Relaxed surfaces of Sc3Ge7 (Cmmm)

Miller indices refer to the conventional cell with roughly a = 3.9 Å, b = 23.9 Å, c = 4.0 Å. A slab's termination, or an adsorbate's site, needn't be the most stable one. Unless it was free, the lattice is the bulk crystal's, which may come from another functional.

A (010) slab (7 Ge and 3 Sc atoms), relaxed in RPBE with the first 4 atoms held:
10
Lattice="3.9111 0 0 0 4.0073 0 0 0 24.7857" pbc="T T F"
Sc 0 2.004 6.536
Ge 1.956 0 6.718
Ge 0 0 8.645
Sc 1.956 2.004 9.236
Ge 1.956 0 11.422
Ge 0 2.004 11.447
Sc 0 0 13.645
Ge 1.956 2.004 14.155
Ge 1.956 0 16.245
Ge 0 2.004 16.158

A (010) slab with O added as an adsorbate (28 Ge, 1 O and 12 Sc atoms), relaxed in RPBE with the first 24 atoms held:
41
Lattice="0 8.0147 0 -7.8223 -4.0073 0 0 0 24.7857" pbc="T T F"
Ge -5.867 0 6.015
Ge -1.956 0 6.015
Ge -5.867 4.007 6.015
Ge -1.956 4.007 6.015
Ge -3.911 -2.004 6.101
Ge -3.911 2.004 6.101
Ge 0 2.004 6.101
Ge 0 6.011 6.101
Ge -5.867 -2.004 8.104
Ge -5.867 2.004 8.104
Ge -1.956 2.004 8.104
Ge -1.956 6.011 8.104
Sc -3.911 0 8.616
Sc 0 0 8.616
Sc -3.911 4.007 8.616
Sc 0 4.007 8.616
Ge -3.911 -2.004 10.818
Ge -5.867 0 10.827
Ge -1.956 0 10.827
Ge -3.911 2.004 10.818
Ge 0 2.004 10.818
Ge -5.867 4.007 10.827
Ge -1.956 4.007 10.827
Ge 0 6.011 10.818
Sc -5.929 -1.985 13.05
Sc -5.929 1.985 13.05
Sc -1.894 2.023 13.05
Sc -1.894 5.992 13.05
Ge -4.003 0 13.584
Ge 0 0 13.644
Ge -3.819 4.007 13.584
Ge 0 4.007 13.972
Ge -2.101 0 15.313
Ge -5.721 4.007 15.313
Sc -3.911 -2.004 15.747
Ge -5.903 0 15.738
Sc -3.911 2.004 15.747
Ge -1.919 4.007 15.738
Sc 0 1.627 16.204
Sc 0 6.387 16.204
O 0 0 17.296

A (010) slab with O added as an adsorbate (28 Ge, 1 O and 12 Sc atoms), relaxed in RPBE with the first 24 atoms held:
41
Lattice="0 8.0147 0 -7.8223 -4.0073 0 0 0 24.7857" pbc="T T F"
Ge -5.867 0 6.015
Ge -1.956 0 6.015
Ge -5.867 4.007 6.015
Ge -1.956 4.007 6.015
Ge -3.911 -2.004 6.101
Ge -3.911 2.004 6.101
Ge 0 2.004 6.101
Ge 0 6.011 6.101
Ge -5.867 -2.004 8.104
Ge -5.867 2.004 8.104
Ge -1.956 2.004 8.104
Ge -1.956 6.011 8.104
Sc -3.911 0 8.616
Sc 0 0 8.616
Sc -3.911 4.007 8.616
Sc 0 4.007 8.616
Ge -3.911 -2.004 10.818
Ge -5.867 0 10.827
Ge -1.956 0 10.827
Ge -3.911 2.004 10.818
Ge 0 2.004 10.818
Ge -5.867 4.007 10.827
Ge -1.956 4.007 10.827
Ge 0 6.011 10.818
Sc -5.867 -2.004 13.048
Sc -5.867 2.003 12.98
Sc -1.898 2.003 13.071
Sc -2.013 6.011 13.071
Ge -3.865 -0.002 13.643
Ge -0.046 0.001 13.641
Ge -3.865 4.008 13.641
Ge -0.046 4.005 13.643
Ge -5.867 0.143 15.313
Ge -5.867 3.865 15.31
Ge -1.955 0 15.634
Ge -1.956 4.007 15.634
Sc -3.873 2.004 15.759
Sc -0.038 6.011 15.759
Sc -7.419 -2.005 16.199
Sc -4.315 -2.005 16.199
O -5.867 -2.009 17.377

A (010) slab (28 Ge and 12 Sc atoms), relaxed in RPBE with the first 24 atoms held:
40
Lattice="0 8.0147 0 -7.8223 -4.0073 0 0 0 24.7857" pbc="T T F"
Ge -5.867 0 6.015
Ge -1.956 0 6.015
Ge -5.867 4.007 6.015
Ge -1.956 4.007 6.015
Ge -3.911 -2.004 6.101
Ge -3.911 2.004 6.101
Ge 0 2.004 6.101
Ge 0 6.011 6.101
Ge -5.867 -2.004 8.104
Ge -5.867 2.004 8.104
Ge -1.956 2.004 8.104
Ge -1.956 6.011 8.104
Sc -3.911 0 8.616
Sc 0 0 8.616
Sc -3.911 4.007 8.616
Sc 0 4.007 8.616
Ge -3.911 -2.004 10.818
Ge -5.867 0 10.827
Ge -1.956 0 10.827
Ge -3.911 2.004 10.818
Ge 0 2.004 10.818
Ge -5.867 4.007 10.827
Ge -1.956 4.007 10.827
Ge 0 6.011 10.818
Sc -5.867 -2.004 13.028
Sc -5.867 2.003 13.03
Sc -1.956 2.003 13.028
Sc -1.955 6.011 13.028
Ge -3.911 0 13.636
Ge 0 0 13.633
Ge -3.911 4.007 13.633
Ge 0 4.007 13.636
Ge -5.867 -0.001 15.559
Ge -1.955 0 15.559
Ge -5.867 4.009 15.557
Ge -1.956 4.007 15.559
Sc -3.912 2.004 15.739
Sc -0.001 2.002 15.742
Sc -3.91 6.01 15.742
Sc 0 6.011 15.739
